Relaxed structures from a DFT study of the reaction SnCl4(g) → SnCl3* + Cl* (dissociative adsorption) at two bonded surface atoms (bare Si and bare Si) on otherwise H-covered Si(110)

They can include metastable forms and reference structures, such as a clean host or a free molecule. Learned potentials proposed many of the starting structures, and made any amorphous part.

A slab (Cl4H22Si60Sn), relaxed in r2SCAN+rVV10 with the first 24 atoms held:
87
Lattice="11.5311 0 0 0 10.8716 0 0 0 27.5" pbc="T T F"
H 0 0.499 6
H 3.844 0.499 6
H 7.687 0.499 6
H 1.922 3.578 6
H 5.766 3.578 6
H 9.609 3.578 6
H 0 5.934 6
H 3.844 5.934 6
H 7.687 5.934 6
H 1.922 9.014 6
H 5.766 9.014 6
H 9.609 9.014 6
Si 0 1.359 7.217
Si 3.844 1.359 7.217
Si 7.687 1.359 7.217
Si 1.922 2.718 7.217
Si 5.766 2.718 7.217
Si 9.609 2.718 7.217
Si 0 6.795 7.217
Si 3.844 6.795 7.217
Si 7.687 6.795 7.217
Si 1.922 8.154 7.217
Si 5.766 8.154 7.217
Si 9.609 8.154 7.217
Si 0 0.001 9.131
Si 3.845 0 9.138
Si 1.926 4.078 9.13
Si 5.763 4.08 9.129
Si 9.607 4.08 9.126
Si 0 5.432 9.127
Si 3.844 5.438 9.135
Si 7.686 5.437 9.132
Si 1.922 9.515 9.122
Si 5.765 9.511 9.13
Si 9.609 9.513 9.13
Si 7.686 10.87 9.127
Si 7.684 1.365 11.039
Si 11.53 1.374 11.041
Si 9.605 2.723 11.043
Si 0 6.787 11.046
Si 1.921 8.146 11.026
Si 5.766 8.147 11.044
Si 9.612 8.151 11.047
Si 3.845 1.361 11.067
Si 1.927 2.725 11.053
Si 5.763 2.724 11.051
Si 3.845 6.789 11.064
Si 7.689 6.79 11.057
Si 7.689 0.003 12.949
Si 1.895 9.512 12.927
Si 11.528 0.024 12.958
Si 1.932 4.079 12.976
Si 5.759 4.091 12.971
Si 9.609 4.07 12.968
Si 7.694 5.438 12.989
Si 11.528 5.427 12.967
Si 3.838 5.465 13.019
Si 5.782 9.494 12.967
Si 9.617 9.524 12.956
Si 3.844 10.826 12.971
Si 1.873 8.178 14.838
Si 7.717 1.343 14.877
Si 0.005 1.363 14.894
Si 3.841 1.362 14.862
Si 1.918 2.72 14.901
Si 5.788 2.678 14.855
Si 9.618 2.714 14.886
Si 7.704 6.817 14.893
Si 11.515 6.804 14.863
Si 3.814 6.869 14.929
Si 5.78 8.153 14.895
Si 9.612 8.169 14.868
H 1.76 9.117 15.988
H 0.003 0.476 16.094
H 7.716 0.451 16.07
H 1.959 3.605 16.098
H 9.603 3.588 16.097
H 11.529 5.947 16.086
H 3.748 6.02 16.149
H 7.76 5.97 16.117
H 9.628 9.041 16.08
H 5.851 9.082 16.063
Cl 5.713 3.89 16.544
Sn 3.92 0.349 17.3
Cl 3.605 9.02 18.048
Cl 5.925 0.824 18.4
Cl 2.268 1.511 18.484

A slab (Cl4H22Si60Sn), relaxed in r2SCAN+rVV10 with the first 24 atoms held:
87
Lattice="11.5311 0 0 0 10.8716 0 0 0 27.5" pbc="T T F"
H 0 0.499 6
H 3.844 0.499 6
H 7.687 0.499 6
H 1.922 3.578 6
H 5.766 3.578 6
H 9.609 3.578 6
H 0 5.934 6
H 3.844 5.934 6
H 7.687 5.934 6
H 1.922 9.014 6
H 5.766 9.014 6
H 9.609 9.014 6
Si 0 1.359 7.217
Si 3.844 1.359 7.217
Si 7.687 1.359 7.217
Si 1.922 2.718 7.217
Si 5.766 2.718 7.217
Si 9.609 2.718 7.217
Si 0 6.795 7.217
Si 3.844 6.795 7.217
Si 7.687 6.795 7.217
Si 1.922 8.154 7.217
Si 5.766 8.154 7.217
Si 9.609 8.154 7.217
Si 7.683 -0.001 9.13
Si 1.923 4.078 9.127
Si 5.763 4.077 9.138
Si 9.608 4.076 9.131
Si -0.001 5.436 9.13
Si 3.843 5.437 9.13
Si 7.686 5.433 9.122
Si 1.922 9.512 9.132
Si 5.765 9.511 9.135
Si 9.609 9.517 9.128
Si 0.002 10.869 9.126
Si 3.846 10.87 9.128
Si 0.003 1.354 11.043
Si 1.924 2.712 11.04
Si 9.609 2.703 11.042
Si 3.842 6.802 11.044
Si 7.687 6.803 11.026
Si 11.528 6.797 11.048
Si 9.607 8.162 11.048
Si 3.846 1.353 11.05
Si 7.681 1.352 11.054
Si 5.763 2.716 11.067
Si 1.92 8.159 11.057
Si 5.764 8.161 11.065
Si 1.919 4.074 12.95
Si 7.712 5.436 12.927
Si 7.675 0 12.979
Si 11.53 0.008 12.969
Si 5.764 4.122 12.971
Si 9.61 4.053 12.958
Si 11.522 5.424 12.957
Si 3.826 5.454 12.965
Si 1.913 9.511 12.988
Si 5.769 9.483 13.021
Si 9.609 9.522 12.971
Si 3.848 10.858 12.969
Si 7.733 6.769 14.839
Si 3.82 1.4 14.853
Si 7.688 1.361 14.904
Si 11.52 1.363 14.887
Si 1.891 2.734 14.877
Si 5.765 2.717 14.864
Si 9.603 2.716 14.895
Si 3.824 6.795 14.893
Si 11.525 6.78 14.868
Si 1.901 8.132 14.891
Si 5.792 8.078 14.931
Si 9.622 8.143 14.866
H 7.846 5.829 15.988
H 0.003 0.488 16.097
H 7.648 0.477 16.102
H 1.894 3.625 16.071
H 9.606 3.605 16.093
H 3.752 5.864 16.059
H 11.511 5.908 16.081
H 1.846 8.979 16.115
H 9.607 8.999 16.09
H 5.856 8.926 16.152
Cl 3.895 0.184 16.538
Sn 5.698 3.737 17.3
Cl 5.989 5.942 18.041
Cl 3.71 3.234 18.418
Cl 7.383 2.603 18.467
